Relaxed crystal structures

Ca2PdZrO6 (P4/mmm), relaxed in r2SCAN:
{"group": "P4/mmm", "cell": {"a": 4.36, "c": 6.292}, "sites": [["Ca", "2e", 0, 0.5, 0.5], ["Pd", "1a", 0, 0, 0], ["Zr", "1c", 0.5, 0.5, 0], ["O", "2f", 0, 0.5, 0], ["O", "2g", 0, 0, 0.3124], ["O", "2h", 0.5, 0.5, 0.3165]]}

Ca2PdZrO6 (P21/c), relaxed in r2SCAN:
{"group": "P2_1/n", "cell": {"a": 5.484, "b": 5.637, "c": 7.832, "beta": 89.4}, "sites": [["Ca", "4e", 0.9859, 0.0534, 0.248], ["Pd", "2c", 0.5, 0, 0.5], ["Zr", "2b", 0.5, 0, 0], ["O", "4e", 0.0977, 0.4676, 0.2444], ["O", "4e", 0.7066, 0.2998, 0.0519], ["O", "4e", 0.6948, 0.2929, 0.4505]]}

Ca2PdZrO6 (C2/m), relaxed in r2SCAN:
{"group": "C2/m", "cell": {"a": 10.072, "b": 3.137, "c": 7.56, "beta": 89.26}, "sites": [["Ca", "4i", 0.2572, 0, 0.2406], ["Pd", "2a", 0, 0, 0], ["Zr", "2c", 0, 0, 0.5], ["O", "4i", 0.9232, 0, 0.2454], ["O", "4i", 0.626, 0, 0.047], ["O", "4i", 0.632, 0, 0.4373]]}

Ca2PdZrO6 (R3), relaxed in r2SCAN:
{"group": "R3", "cell": {"a": 5.46, "c": 15.216}, "sites": [["Ca", "3a", 0, 0, 0.362], ["Ca", "3a", 0, 0, 0.6366], ["Pd", "3a", 0, 0, 0.1566], ["Zr", "3a", 0, 0, 0.8441], ["O", "9b", 0.3026, 0.02, 0.2384], ["O", "9b", 0.6771, 0.9528, 0.7539]]}

Ca2PdZrO6 (P21/m), relaxed in r2SCAN:
{"group": "P2_1/m", "cell": {"a": 5.433, "b": 7.756, "c": 17.499, "beta": 96.82}, "sites": [["Pd", "2a", 0, 0, 0], ["Pd", "4f", 0.8791, 0.0019, 0.1651], ["Zr", "4f", 0.4383, -0.0041, 0.3319], ["Zr", "2c", 0, 0, 0.5], ["O", "4f", 0.1732, 0.0436, 0.1055], ["O", "4f", 0.6981, 0.9603, 0.0592], ["O", "4f", 0.0964, 0.0507, 0.2651], ["O", "4f", 0.5958, 0.9473, 0.2286], ["O", "4f", 0.7662, 0.9391, 0.3988], ["O", "4f", 0.2807, 0.0569, 0.4324], ["O", "2e", 0.8676, 0.25, 0.9827], ["O", "2e", 0.7423, 0.25, 0.1552], ["O", "2e", 1.0044, 0.25, 0.8179], ["O", "2e", 0.8783, 0.25, 0.4828], ["O", "2e", 0.533, 0.25, 0.3201], ["O", "2e", 0.6756, 0.25, 0.6519], ["Ca", "2e", 0.5017, 0.25, 0.033], ["Ca", "2e", 0.3389, 0.25, 0.1942], ["Ca", "2e", 0.6273, 0.25, 0.8585], ["Ca", "2e", 0.4919, 0.25, 0.5189], ["Ca", "2e", 0.9522, 0.25, 0.3497], ["Ca", "2e", 0.0892, 0.25, 0.6939]]}

Ca2PdZrO6 (P21), relaxed in r2SCAN:
{"group": "P2_1", "cell": {"a": 11.323, "b": 5.477, "c": 9.669, "beta": 125.88}, "sites": [["Pd", "2a", 0.881, 0.5017, 0.005], ["Pd", "2a", 0.1199, 0.5, 0.4957], ["Zr", "2a", 0.3711, 0.4999, -0.0034], ["Zr", "2a", 0.6283, 0.4964, 0.5023], ["Ca", "2a", 0.0234, 0.9815, 0.239], ["Ca", "2a", 0.531, 0.9847, 0.255], ["Ca", "2a", 0.2098, 0.0158, 0.7367], ["Ca", "2a", 0.7307, 0.0075, 0.756], ["O", "2a", 0.2273, 0.0931, 0.2405], ["O", "2a", 0.7395, 0.0964, 0.2589], ["O", "2a", 0.519, 0.8934, 0.7497], ["O", "2a", 0.0207, 0.8866, 0.7495], ["O", "2a", 0.0548, 0.6924, 0.0558], ["O", "2a", 0.5522, 0.6962, 0.0594], ["O", "2a", 0.2434, 0.6912, 0.4491], ["O", "2a", 0.7538, 0.7094, 0.4557], ["O", "2a", 0.7091, 0.3025, 0.9535], ["O", "2a", 0.1977, 0.2894, 0.9503], ["O", "2a", 0.5054, 0.2963, 0.5573], ["O", "2a", 0.0013, 0.3118, 0.5591]]}

Ca2PdZrO6 (P21/m), relaxed in r2SCAN:
{"group": "P2_1/m", "cell": {"a": 6.114, "b": 3.202, "c": 11.993, "beta": 93.75}, "sites": [["Pd", "2e", 0.1797, 0.25, 0.0548], ["Zr", "2e", 0.7292, 0.25, 0.4457], ["Ca", "2e", 0.3834, 0.25, 0.8219], ["Ca", "2e", 0.8633, 0.25, 0.7041], ["O", "2e", 0.3385, 0.25, 0.2015], ["O", "2e", 0.8215, 0.25, 0.2867], ["O", "2e", 0.1345, 0.25, 0.452], ["O", "2e", 0.6527, 0.25, -0.0045], ["O", "2e", 0.0072, 0.25, 0.9015], ["O", "2e", 0.489, 0.25, 0.5957]]}

Ca2PdSnO6 (P21/m), relaxed in r2SCAN:
{"group": "P2_1/m", "cell": {"a": 6.527, "b": 3.162, "c": 11.438, "beta": 91.86}, "sites": [["Pd", "2e", 0.1758, 0.25, 0.0518], ["Sn", "2e", 0.6935, 0.25, 0.4477], ["Ca", "2e", 0.4111, 0.25, 0.82], ["Ca", "2e", 0.8984, 0.25, 0.6967], ["O", "2e", 0.3199, 0.25, 0.2041], ["O", "2e", 0.8128, 0.25, 0.2888], ["O", "2e", 0.1602, 0.25, 0.468], ["O", "2e", 0.66, 0.25, 0.003], ["O", "2e", 0.0012, 0.25, 0.8992], ["O", "2e", 0.5069, 0.25, 0.6014]]}

Ca2PdZrO6 (R-3), relaxed in r2SCAN:
{"group": "R-3", "cell": {"a": 5.62, "c": 13.417}, "sites": [["Ca", "6c", 0, 0, 0.2391], ["Pd", "3a", 0, 0, 0], ["Zr", "3b", 0, 0, 0.5], ["O", "18f", 0.0119, 0.4188, 0.7507]]}

Ca2PdZrO6 (P21/m), relaxed in r2SCAN:
{"group": "P2_1/m", "cell": {"a": 5.663, "b": 7.836, "c": 5.485, "beta": 89.85}, "sites": [["Pd", "2c", 0, 0, 0.5], ["Zr", "2b", 0.5, 0, 0], ["Ca", "2e", 0.0506, 0.25, 0.9727], ["Ca", "2e", 0.5601, 0.25, 0.509], ["O", "2e", 0.4617, 0.25, 0.1013], ["O", "2e", 0.959, 0.25, 0.3857], ["O", "4f", 0.2899, 0.0515, 0.6967], ["O", "4f", 0.7975, 0.0553, 0.7901]]}

CaZrO3 (Cmcm), relaxed in r2SCAN:
{"group": "Cmcm", "cell": {"a": 3.175, "b": 10.394, "c": 7.658}, "sites": [["Ca", "4c", 0, 0.2601, 0.25], ["Zr", "4a", 0, 0, 0], ["O", "4c", 0, 0.9196, 0.25], ["O", "8f", 0, 0.372, 0.5605]]}

Ca2PdZrO6 (Pmma), relaxed in r2SCAN:
{"group": "Pmma", "cell": {"a": 7.524, "b": 3.143, "c": 10.091}, "sites": [["Pd", "2a", 0, 0, 0], ["Zr", "2d", 0, 0.5, 0.5], ["Ca", "2e", 0.25, 0, 0.2458], ["Ca", "2f", 0.25, 0.5, 0.7672], ["O", "2e", 0.25, 0, 0.9297], ["O", "2f", 0.25, 0.5, 0.4119], ["O", "4j", 0.0459, 0.5, 0.1253], ["O", "4i", 0.0618, 0, 0.6323]]}
